Relaxed structures: GaAs/Al0.0625Ga0.9375As on GaAs(001)

Each layer is strained to the substrate's lattice, and an alloy is one quasirandom cell.

A superlattice of the two layers (Al2As48Ga46), relaxed in r2SCAN:
96
Lattice="7.9917 0 0 0 7.9917 0 0 0 33.9092" pbc="T T T"
Ga 0 0 0.706
Ga 3.996 0 0.706
Ga 0 3.996 0.706
Ga 3.996 3.996 0.706
As 1.998 0 2.119
As 5.994 0 2.119
As 1.998 3.996 2.119
As 5.994 3.996 2.119
Ga 1.998 1.998 3.532
Ga 5.994 1.998 3.532
Ga 1.998 5.994 3.532
Ga 5.994 5.994 3.532
As 0 1.998 4.945
As 3.996 1.998 4.945
As 0 5.994 4.945
As 3.996 5.994 4.945
Ga 0 0 6.357
Ga 3.996 0 6.357
Ga 0 3.996 6.357
Ga 3.996 3.996 6.357
As 1.998 0 7.77
As 5.994 0 7.77
As 1.998 3.996 7.77
As 5.994 3.996 7.77
Ga 1.998 1.998 9.183
Ga 5.994 1.998 9.183
Ga 1.998 5.994 9.183
Ga 5.994 5.994 9.183
As 0 1.998 10.596
As 3.996 1.998 10.596
As 0 5.994 10.596
As 3.996 5.994 10.596
Ga 0 0 12.008
Ga 3.996 0 12.008
Ga 0 3.996 12.008
Ga 3.996 3.996 12.008
As 1.998 0 13.421
As 5.994 0 13.421
As 1.998 3.996 13.421
As 5.994 3.996 13.421
Ga 1.998 1.998 14.834
Ga 5.994 1.998 14.834
Ga 1.998 5.994 14.834
Ga 5.994 5.994 14.834
As 0 1.998 16.247
As 3.996 1.998 16.247
As 0 5.994 16.247
As 3.996 5.994 16.247
Al 0 0 17.66
Ga 3.996 0 17.662
Ga 0 3.996 17.657
Ga 3.996 3.996 17.66
As 1.997 0 19.072
As 5.995 0 19.072
As 1.998 3.996 19.072
As 5.994 3.996 19.072
Ga 2 1.998 20.487
Ga 5.992 1.998 20.487
Ga 2 5.994 20.487
Ga 5.992 5.994 20.487
As 0 1.998 21.898
As 3.996 1.999 21.9
As 0 5.994 21.898
As 3.996 5.993 21.9
Ga 0 0 23.312
Ga 3.996 0 23.312
Ga 0 3.996 23.311
Ga 3.996 3.996 23.312
As 1.998 0 24.725
As 5.994 0 24.725
As 1.999 3.996 24.723
As 5.993 3.996 24.723
Ga 1.998 2 26.137
Ga 5.994 2 26.137
Ga 1.998 5.992 26.137
Ga 5.994 5.992 26.137
As 0 1.997 27.551
As 3.996 1.998 27.551
As 0 5.995 27.551
As 3.996 5.994 27.551
Al 0 0 28.964
Ga 3.996 0 28.966
Ga 0 3.996 28.961
Ga 3.996 3.996 28.964
As 1.997 0 30.377
As 5.995 0 30.377
As 1.998 3.996 30.376
As 5.994 3.996 30.376
Ga 2 1.998 31.791
Ga 5.992 1.998 31.791
Ga 2 5.994 31.791
Ga 5.992 5.994 31.791
As 0 1.998 33.203
As 3.996 1.999 33.204
As 0 5.994 33.203
As 3.996 5.993 33.204
